Relaxed structures from a DFT study of N on O's site in InGaZnO4 (P2/m); Ga and Zn ordered in rows

They can include metastable forms, forms that only their symmetry keeps from distorting, and reference structures, such as a clean host or a free molecule. Many lattices were held, and may come from another functional. Learned potentials proposed many of the starting structures, and made any amorphous part.

A supercell with the defect (12 Ga, 12 In, 1 N, 47 O and 12 Zn atoms, charge +4, net moment 1 μB), relaxed in r2SCAN:
84
Lattice="1.6403 4.7527 -8.5799 1.5974 -6.6892 -8.6074 -9.9304 5.6838 -0.0275" pbc="T T T"
O -0.08 -0.113 -16.938
O -5.024 2.876 -16.859
O -1.754 0.895 -15.07
O -6.675 3.868 -14.956
Ga -5.009 2.82 -14.808
Zn -0.077 0.031 -14.666
O -5.021 2.769 -12.887
O -3.337 -0.073 -12.823
O 0.077 0.161 -12.659
O -1.634 2.874 -12.707
O 1.58 -2.971 -12.553
O -6.79 5.636 -12.601
In -0.217 -1.867 -12.282
In -3.389 3.726 -11.766
In -4.954 0.867 -11.709
In -1.706 0.957 -11.685
In -6.595 3.672 -11.729
In -5.015 6.595 -11.512
In 1.579 1.004 -11.428
O -1.688 -1.005 -10.784
O -3.358 1.875 -10.671
O -6.523 1.881 -10.586
O -5.014 4.637 -10.63
O -1.734 4.785 -10.625
O -5 -0.996 -10.499
O -6.664 7.54 -10.533
O -0.097 1.922 -10.441
O 1.628 -1.157 -10.299
N 0.656 -2.076 -10.155
O 1.579 -4.681 -8.897
O 0.179 -1.947 -8.864
Zn -1.787 -0.896 -8.826
Ga -1.682 4.743 -8.765
Zn -3.359 1.879 -8.709
Zn -4.937 4.699 -8.657
Zn 1.562 -6.654 -8.625
Ga -5.011 -0.986 -8.564
Ga -6.694 1.858 -8.646
Zn -6.615 7.609 -8.561
Ga -3.323 7.58 -8.574
Ga -0.072 1.906 -8.512
Zn -0.045 -3.948 -8.357
O -3.362 -1.971 -8.435
O -5.065 0.921 -8.357
O 1.569 0.934 -8.418
O -6.642 3.732 -8.32
O -0.141 3.82 -8.279
Ga -8.132 4.813 -8.274
O -4.91 6.631 -8.288
O -1.675 0.946 -8.244
O -3.186 3.817 -8.198
O -5.012 -1.038 -6.499
O -6.861 1.78 -6.545
O 0.073 -3.719 -6.376
O -1.517 -0.976 -6.4
O -0.041 1.863 -6.433
O -8.404 4.664 -6.411
O -6.586 7.593 -6.38
O -4.945 4.725 -6.339
Zn -5.062 0.91 -6.179
O -3.289 1.86 -6.236
Ga -3.337 3.752 -6.191
Zn -3.301 -1.923 -6.109
Ga -1.648 0.93 -6.135
Ga -4.953 6.622 -6.149
Zn -6.599 3.688 -5.987
Zn -0.007 3.789 -6.038
Zn -8.286 6.681 -5.956
Ga -8.332 0.913 -5.874
O -1.748 4.749 -5.945
Ga -0.021 -1.901 -5.833
O -5.169 0.874 -4.193
O -3.468 3.673 -4.181
O -1.623 1.03 -4.1
O 0 -1.922 -4.021
O -6.647 3.723 -4.03
O -8.233 6.586 -4.029
In -3.494 1.767 -3.342
In -1.691 -0.944 -3.029
In -5.006 4.716 -3.015
In 0.122 1.844 -2.896
In -8.247 4.711 -2.948
O -0.053 -0.075 -2.002
O -4.892 2.766 -1.936

A supercell with the defect (12 Ga, 12 In, 1 N, 47 O and 12 Zn atoms, charge +4, net moment 1 μB), relaxed in HSE06:
84
Lattice="1.6403 4.7527 -8.5799 1.5974 -6.6892 -8.6074 -9.9304 5.6838 -0.0275" pbc="T T T"
O -0.081 -0.113 -16.952
O -5.017 2.87 -16.865
O -1.757 0.894 -15.066
O -6.66 3.862 -14.933
Ga -5.003 2.818 -14.799
Zn -0.08 0.032 -14.658
O -5.016 2.763 -12.874
O -3.34 -0.067 -12.813
O -1.632 2.87 -12.683
O 1.576 -2.958 -12.555
O 0.065 0.149 -12.646
O -6.788 5.629 -12.614
In -0.224 -1.871 -12.28
In -3.389 3.721 -11.758
In -4.954 0.865 -11.701
In -1.707 0.956 -11.675
In -6.593 3.667 -11.736
In 1.585 1.007 -11.47
In -5.018 6.59 -11.519
O -1.706 -1.005 -10.797
O -3.36 1.872 -10.671
O -6.56 1.863 -10.603
O -5.02 4.636 -10.644
O -1.727 4.782 -10.62
O -6.674 7.533 -10.551
O -5.001 -0.999 -10.506
O -0.072 1.914 -10.446
O 1.631 -1.147 -10.298
N 0.657 -2.04 -10.168
O 0.195 -1.949 -8.893
O 1.599 -4.692 -8.782
Zn -1.81 -0.894 -8.845
Ga -1.679 4.743 -8.765
Ga -6.692 1.853 -8.654
Zn -3.356 1.881 -8.701
Zn -4.936 4.702 -8.666
Ga -5.019 -0.99 -8.57
Zn -6.607 7.604 -8.571
Ga -3.327 7.578 -8.581
Ga -0.065 1.897 -8.518
O -3.375 -1.978 -8.442
O -5.073 0.913 -8.37
O 1.574 0.923 -8.374
Zn -0.043 -3.941 -8.344
O -1.661 0.942 -8.253
O -6.64 3.723 -8.332
O -0.139 3.811 -8.295
Ga -8.123 4.802 -8.275
O -4.902 6.631 -8.294
O -3.181 3.828 -8.198
O -5.017 -1.041 -6.497
O -6.84 1.789 -6.51
O 0.071 -3.711 -6.356
O -1.521 -0.967 -6.374
O -0.052 1.864 -6.421
O -8.409 4.645 -6.422
O -6.568 7.602 -6.375
O -3.282 1.869 -6.255
O -4.937 4.733 -6.321
Zn -5.057 0.905 -6.17
Ga -3.337 3.756 -6.191
Zn -3.308 -1.925 -6.092
Ga -1.651 0.934 -6.136
Ga -4.947 6.627 -6.135
Zn -6.596 3.693 -5.972
Zn -0.007 3.798 -6.047
Zn -8.276 6.676 -5.988
Ga -8.317 0.913 -5.89
O -1.755 4.747 -5.939
Ga -0.025 -1.893 -5.828
O -5.158 0.864 -4.176
O -3.459 3.66 -4.169
O -1.642 1.031 -4.097
O -8.208 6.571 -4.051
O -0.003 -1.906 -4.02
O -6.649 3.724 -4.012
In -3.502 1.763 -3.325
In -1.689 -0.942 -3.016
In 0.136 1.833 -2.994
In -5.009 4.714 -3.024
In -8.245 4.711 -2.942
O -0.048 -0.036 -2.027
O -4.902 2.764 -1.942
Zn -0.025 0.033 -0.032

A supercell with the defect (12 Ga, 12 In, 1 N, 47 O and 12 Zn atoms, charge +4, net moment 1 μB), relaxed in PBEsol:
84
Lattice="1.6403 4.7527 -8.5799 1.5974 -6.6892 -8.6074 -9.9304 5.6838 -0.0275" pbc="T T T"
O -0.078 -0.113 -16.935
O -5.027 2.872 -16.858
O -1.753 0.897 -15.07
O -6.678 3.868 -14.961
Ga -5.008 2.819 -14.809
Zn -0.08 0.027 -14.663
O -5.016 2.766 -12.889
O -3.338 -0.074 -12.82
O 0.075 0.157 -12.659
O -1.635 2.872 -12.709
O 1.586 -2.973 -12.563
O -6.788 5.638 -12.603
In -0.216 -1.873 -12.268
In -3.388 3.726 -11.763
In -4.953 0.867 -11.708
In -1.707 0.955 -11.685
In -6.591 3.672 -11.74
In 1.72 -4.841 -11.496
In -5.014 6.596 -11.516
In 1.579 1.005 -11.43
O -1.694 -1.003 -10.778
O -3.358 1.875 -10.668
O -6.52 1.886 -10.585
O -5.015 4.638 -10.629
O -1.734 4.785 -10.624
O -5.003 -0.994 -10.499
O -6.663 7.541 -10.533
O -0.099 1.922 -10.444
O 1.642 -1.167 -10.293
N 0.665 -2.077 -10.169
O 1.582 -4.685 -8.903
O 0.174 -1.961 -8.886
Zn -1.794 -0.894 -8.825
Ga -1.68 4.742 -8.764
Zn -3.358 1.881 -8.708
Zn -4.936 4.703 -8.659
Zn 1.562 -6.654 -8.623
Ga -5.015 -0.985 -8.565
Ga -6.695 1.864 -8.646
Zn -6.613 7.606 -8.562
Ga -3.324 7.581 -8.576
Ga -0.073 1.903 -8.514
Zn -0.041 -3.954 -8.358
O -3.363 -1.97 -8.431
O -5.064 0.927 -8.351
O 1.573 0.933 -8.424
O -6.638 3.737 -8.308
O -0.138 3.82 -8.275
Ga -8.135 4.813 -8.27
O -4.911 6.632 -8.286
O -1.678 0.946 -8.242
O -3.188 3.818 -8.2
O -5.01 -1.036 -6.501
O -6.86 1.782 -6.543
O 0.067 -3.72 -6.377
O -1.523 -0.977 -6.407
O -0.038 1.862 -6.436
O -8.407 4.666 -6.407
O -6.59 7.589 -6.384
O -4.946 4.724 -6.342
Zn -5.063 0.91 -6.179
O -3.291 1.862 -6.236
Ga -3.336 3.755 -6.19
Zn -3.303 -1.924 -6.107
Ga -1.648 0.932 -6.132
Ga -4.953 6.622 -6.146
Zn -6.6 3.69 -5.987
Zn -0.009 3.789 -6.037
Zn -8.287 6.681 -5.951
Ga -8.332 0.912 -5.876
O -1.745 4.748 -5.94
Ga -0.027 -1.9 -5.833
O -5.169 0.871 -4.197
O -3.471 3.675 -4.179
O -1.622 1.029 -4.099
O -0.002 -1.92 -4.021
O -6.649 3.726 -4.033
O -8.235 6.589 -4.027
In -3.494 1.767 -3.343
In -1.692 -0.942 -3.03
In -8.248 4.712 -2.95
In -5.008 4.717 -3.013
O -0.054 -0.075 -1.999
O -4.894 2.767 -1.938

A supercell with the defect (12 Ga, 12 In, 1 N, 47 O and 12 Zn atoms, charge +4, net moment 1 μB), relaxed in RPBE:
84
Lattice="1.6403 4.7527 -8.5799 1.5974 -6.6892 -8.6074 -9.9304 5.6838 -0.0275" pbc="T T T"
O -0.086 -0.115 -16.945
O -5.027 2.879 -16.863
O -1.757 0.896 -15.062
O -6.684 3.875 -14.964
Ga -5.009 2.821 -14.812
Zn -0.07 0.035 -14.671
O -5.021 2.763 -12.897
O -3.339 -0.08 -12.825
O 0.097 0.171 -12.663
O -1.631 2.883 -12.727
O 1.581 -2.988 -12.557
O -6.797 5.648 -12.589
In -0.21 -1.866 -12.279
In -3.386 3.731 -11.776
In -4.953 0.868 -11.709
In -1.705 0.956 -11.707
In -6.595 3.675 -11.746
In -5.009 6.599 -11.506
In 1.702 -4.833 -11.428
In 1.573 1.003 -11.377
O -1.671 -1.004 -10.783
O -3.352 1.877 -10.679
O -6.497 1.9 -10.577
O -5.013 4.634 -10.631
O -1.737 4.788 -10.627
O -4.995 -0.989 -10.493
O -6.649 7.547 -10.521
O -0.13 1.932 -10.446
O 1.631 -1.19 -10.309
N 0.66 -2.115 -10.157
O 1.565 -4.675 -8.972
O 0.16 -1.952 -8.863
Zn -1.769 -0.898 -8.819
Ga -1.686 4.739 -8.764
Zn -3.363 1.877 -8.721
Zn -4.937 4.696 -8.662
Zn 1.55 -6.65 -8.603
Ga -5.01 -0.981 -8.562
Ga -6.703 1.869 -8.647
Zn -6.621 7.608 -8.551
Ga -3.327 7.583 -8.579
O 1.557 0.929 -8.502
Ga -0.086 1.908 -8.517
Zn -0.058 -3.95 -8.386
O -3.356 -1.967 -8.434
O -5.067 0.932 -8.351
O -6.649 3.744 -8.313
O -0.145 3.82 -8.266
Ga -8.144 4.821 -8.265
O -4.913 6.63 -8.297
O -1.688 0.949 -8.239
O -3.191 3.807 -8.205
O -6.881 1.778 -6.56
O -5.009 -1.033 -6.491
O 0.071 -3.718 -6.395
O -1.507 -0.979 -6.421
O -0.026 1.851 -6.439
O -8.403 4.68 -6.393
O -6.602 7.581 -6.383
O -4.949 4.719 -6.345
Zn -5.069 0.921 -6.183
O -3.287 1.855 -6.21
Ga -3.335 3.751 -6.192
Zn -3.291 -1.916 -6.123
Ga -1.641 0.929 -6.121
Ga -4.955 6.616 -6.149
Zn -6.602 3.687 -5.984
Zn -0.006 3.778 -6.028
O -1.742 4.751 -5.957
Ga -8.346 0.916 -5.86
Zn -8.289 6.679 -5.914
Ga -0.021 -1.907 -5.827
O -5.176 0.883 -4.201
O -3.473 3.682 -4.183
O -1.601 1.038 -4.089
O 0.005 -1.934 -4.014
O -6.648 3.729 -4.032
O -8.255 6.598 -3.995
In -3.48 1.772 -3.345
In -1.691 -0.942 -3.038
In -5.002 4.718 -3.004
In -8.248 4.713 -2.941
O -0.06 -0.104 -1.978
O -4.877 2.769 -1.937
